Relaxed structures from a DFT study of WOCl4 adsorbed on bare cubic TaN(100), distorted

They can include metastable forms and reference structures, such as a clean host or a free molecule. Learned potentials proposed many of the starting structures, and made any amorphous part.

A slab (Cl4N48OTa48W), relaxed in r2SCAN+rVV10 with the first 32 atoms held:
102
Lattice="12.4087 0 0 0 12.4087 0 0 0 26" pbc="T T F"
N 0 0 5
N 3.102 0 5
N 6.204 0 5
N 9.306 0 5
Ta 1.551 1.551 5
Ta 4.653 1.551 5
Ta 7.755 1.551 5
Ta 10.858 1.551 5
N 0 3.102 5
N 3.102 3.102 5
N 6.204 3.102 5
N 9.306 3.102 5
Ta 1.551 4.653 5
Ta 4.653 4.653 5
Ta 7.755 4.653 5
Ta 10.858 4.653 5
N 0 6.204 5
N 3.102 6.204 5
N 6.204 6.204 5
N 9.306 6.204 5
Ta 1.551 7.755 5
Ta 4.653 7.755 5
Ta 7.755 7.755 5
Ta 10.858 7.755 5
N 0 9.306 5
N 3.102 9.306 5
N 6.204 9.306 5
N 9.306 9.306 5
Ta 1.551 10.858 5
Ta 4.653 10.858 5
Ta 7.755 10.858 5
Ta 10.858 10.858 5
N 1.606 4.452 7.047
Ta 0.237 0.002 7.122
Ta 6.389 0.011 7.107
N 10.93 1.385 7.1
N 7.773 1.74 7.123
Ta 3.313 3.073 7.083
N 7.763 4.489 7.12
N 10.899 4.825 7.094
Ta 6.361 6.223 7.106
N 10.923 7.563 7.11
N 1.491 7.92 7.104
N 7.762 7.942 7.147
Ta 6.07 9.302 7.124
N 1.5 10.655 7.084
N 4.712 11.018 7.123
N 10.905 11.058 7.089
Ta 9.226 0.007 7.21
N 4.688 1.355 7.165
N 1.595 1.702 7.161
Ta 6.032 3.098 7.151
Ta 9.478 3.106 7.196
Ta 12.28 3.107 7.167
N 4.684 4.817 7.188
Ta 0.201 6.165 7.196
Ta 2.978 6.181 7.227
Ta 9.224 6.217 7.215
N 4.674 7.589 7.151
Ta 3.198 9.298 7.22
Ta 9.463 9.31 7.178
Ta 12.192 9.308 7.157
N 7.759 10.689 7.151
Ta 2.972 12.378 7.155
Ta 7.9 1.45 9.22
Ta 10.741 1.492 9.206
Ta 10.748 4.741 9.218
Ta 1.497 4.82 9.225
Ta 7.907 4.76 9.223
Ta 7.899 7.658 9.238
Ta 10.766 7.68 9.227
Ta 1.689 7.877 9.231
Ta 4.56 10.724 9.223
Ta 1.703 10.763 9.199
Ta 10.778 10.938 9.206
Ta 7.923 10.961 9.242
N 2.975 3.128 9.287
N 6.346 3.109 9.319
N 12.4 3.076 9.329
N 6.258 6.219 9.325
Ta 4.536 7.875 9.253
N 6.263 12.382 9.306
N 0.058 0.003 9.371
N 3.16 0.005 9.398
Ta 4.668 1.643 9.442
N 12.397 6.307 9.432
N 6.22 9.299 9.356
N 12.397 9.326 9.368
N 9.317 3.112 9.541
Ta 4.651 4.53 9.514
N 3.18 6.216 9.476
Ta 1.547 1.516 9.574
N 9.303 9.316 9.554
N 9.348 0 9.898
N 9.338 6.219 9.91
N 3.106 9.319 9.958
O 1.813 1.677 11.376
W 3.384 3.008 11.424
Cl 1.579 4.723 11.685
Cl 5.068 1.329 11.804
Cl 5.12 4.71 11.879
Cl 3.165 2.925 13.795

A slab (Cl4N48OTa48W), relaxed in rev-vdW-DF2 with the first 32 atoms held:
102
Lattice="12.4534 0 0 0 12.4534 0 0 0 26.0936" pbc="T T F"
N 0 0 5.018
N 3.113 0 5.018
N 6.226 0 5.018
N 9.339 0 5.018
Ta 1.557 1.557 5.018
Ta 4.67 1.557 5.018
Ta 7.783 1.557 5.018
Ta 10.897 1.557 5.018
N 0 3.113 5.018
N 3.113 3.113 5.018
N 6.226 3.113 5.018
N 9.339 3.113 5.018
Ta 1.557 4.67 5.018
Ta 4.67 4.67 5.018
Ta 7.783 4.67 5.018
Ta 10.897 4.67 5.018
N 0 6.226 5.018
N 3.113 6.226 5.018
N 6.226 6.226 5.018
N 9.339 6.226 5.018
Ta 1.557 7.783 5.018
Ta 4.67 7.783 5.018
Ta 7.783 7.783 5.018
Ta 10.897 7.783 5.018
N 0 9.339 5.018
N 3.113 9.339 5.018
N 6.226 9.339 5.018
N 9.339 9.339 5.018
Ta 1.557 10.897 5.018
Ta 4.67 10.897 5.018
Ta 7.783 10.897 5.018
Ta 10.897 10.897 5.018
Ta 6.397 0.003 7.149
N 10.942 1.386 7.144
N 7.79 1.738 7.145
Ta 3.294 3.091 7.121
N 1.587 4.489 7.087
N 7.784 4.505 7.146
N 10.936 4.837 7.139
N 1.532 7.951 7.149
N 1.536 10.709 7.129
N 10.921 11.084 7.136
Ta 9.242 0.006 7.241
N 4.702 1.376 7.183
N 1.581 1.703 7.171
Ta 6.056 3.115 7.186
Ta 9.49 3.118 7.228
Ta 12.326 3.108 7.191
N 4.697 4.829 7.21
Ta 0.186 6.213 7.207
Ta 6.375 6.239 7.152
Ta 9.248 6.233 7.242
N 4.688 7.621 7.172
N 10.938 7.602 7.154
N 7.791 7.955 7.166
Ta 6.101 9.335 7.163
Ta 9.48 9.342 7.22
Ta 12.271 9.341 7.178
N 7.788 10.73 7.17
N 4.714 11.054 7.15
Ta 0.203 12.446 7.163
Ta 2.991 12.447 7.203
Ta 3.002 6.198 7.256
Ta 3.224 9.332 7.253
Ta 7.895 1.476 9.249
Ta 1.671 10.844 9.243
Ta 10.799 1.542 9.25
N 2.986 3.137 9.32
Ta 10.796 4.718 9.259
Ta 1.499 4.826 9.277
Ta 7.897 4.757 9.255
Ta 7.899 7.724 9.27
Ta 10.825 7.748 9.269
Ta 1.657 7.866 9.268
Ta 4.581 7.876 9.281
Ta 4.601 10.784 9.258
Ta 10.841 10.928 9.252
Ta 7.919 10.954 9.27
N 6.341 3.119 9.376
N 12.423 3.108 9.386
N 6.26 6.244 9.377
N 6.254 9.335 9.421
N 12.436 9.35 9.442
N 0.031 12.444 9.429
N 6.269 12.424 9.355
Ta 4.668 1.633 9.464
Ta 4.647 4.563 9.536
N 3.175 6.246 9.52
N 12.432 6.314 9.463
N 3.175 12.439 9.464
Ta 1.55 1.501 9.557
N 9.335 3.122 9.6
N 9.346 9.346 9.63
N 9.371 6.242 9.813
N 3.101 9.348 9.843
N 9.385 12.448 9.779
O 1.804 1.676 11.4
W 3.337 3.001 11.473
Cl 1.561 4.741 11.741
Cl 5.035 1.333 11.847
Cl 5.069 4.728 11.925
Cl 3.121 2.91 13.846

A slab (Cl4N48OTa48W), relaxed in vdW-DF2 with the first 32 atoms held:
102
Lattice="12.7711 0 0 0 12.7711 0 0 0 26.7592" pbc="T T F"
N 0 0 5.146
N 3.193 0 5.146
N 6.385 0 5.146
N 9.578 0 5.146
Ta 1.596 1.596 5.146
Ta 4.789 1.596 5.146
Ta 7.981 1.596 5.146
Ta 11.175 1.596 5.146
N 0 3.193 5.146
N 3.193 3.193 5.146
N 6.385 3.193 5.146
N 9.578 3.193 5.146
Ta 1.596 4.789 5.146
Ta 4.789 4.789 5.146
Ta 7.981 4.789 5.146
Ta 11.175 4.789 5.146
N 0 6.385 5.146
N 3.193 6.385 5.146
N 6.385 6.385 5.146
N 9.578 6.385 5.146
Ta 1.596 7.981 5.146
Ta 4.789 7.981 5.146
Ta 7.981 7.981 5.146
Ta 11.175 7.981 5.146
N 0 9.578 5.146
N 3.193 9.578 5.146
N 6.385 9.578 5.146
N 9.578 9.578 5.146
Ta 1.596 11.175 5.146
Ta 4.789 11.175 5.146
Ta 7.981 11.175 5.146
Ta 11.175 11.175 5.146
Ta 0.272 0.002 7.321
Ta 6.578 0.027 7.318
N 11.276 1.448 7.321
Ta 3.41 3.144 7.297
N 1.669 4.563 7.254
N 7.965 4.665 7.335
N 11.229 4.957 7.33
Ta 6.505 6.458 7.317
N 11.257 7.8 7.335
N 1.526 8.137 7.323
Ta 6.275 9.52 7.334
N 1.539 10.966 7.3
N 11.25 11.393 7.312
Ta 9.521 0.017 7.449
N 4.832 1.381 7.38
N 1.659 1.732 7.357
N 7.994 1.803 7.354
Ta 6.189 3.184 7.371
Ta 9.756 3.204 7.394
Ta 12.641 3.212 7.384
N 4.818 4.956 7.396
Ta 0.213 6.328 7.405
N 4.767 7.815 7.41
N 8.024 8.17 7.401
Ta 9.746 9.601 7.402
Ta 12.534 9.586 7.37
N 7.968 11.013 7.388
N 4.888 11.302 7.352
Ta 3.074 12.719 7.367
Ta 3.051 6.347 7.456
Ta 9.518 6.415 7.473
Ta 3.275 9.561 7.475
Ta 8.155 1.49 9.522
Ta 11.036 1.513 9.509
Ta 8.14 4.922 9.516
Ta 11.001 4.922 9.539
Ta 1.542 4.977 9.509
Ta 11.059 7.884 9.546
Ta 1.747 8.136 9.539
Ta 4.685 11.004 9.521
Ta 1.782 11.064 9.501
Ta 11.08 11.291 9.51
N 0.081 0.033 9.613
N 0.03 3.132 9.556
N 3.054 3.206 9.594
N 6.526 3.209 9.574
N 6.464 6.396 9.589
Ta 8.145 7.854 9.569
Ta 4.636 8.113 9.58
N 0.005 9.61 9.598
N 6.358 9.557 9.608
Ta 8.189 11.33 9.562
N 6.483 12.762 9.564
N 3.256 0.02 9.651
N 12.747 6.475 9.679
Ta 4.808 1.689 9.769
N 9.598 3.211 9.784
Ta 4.789 4.634 9.842
N 3.274 6.39 9.755
N 9.57 9.599 9.803
Ta 1.569 1.572 9.938
N 9.624 0.014 10.268
N 9.6 6.408 10.29
N 3.193 9.595 10.3
O 1.861 1.733 11.752
W 3.517 3.098 11.807
Cl 1.631 4.864 12.037
Cl 5.27 1.359 12.184
Cl 5.33 4.855 12.251
Cl 3.311 3.029 14.229
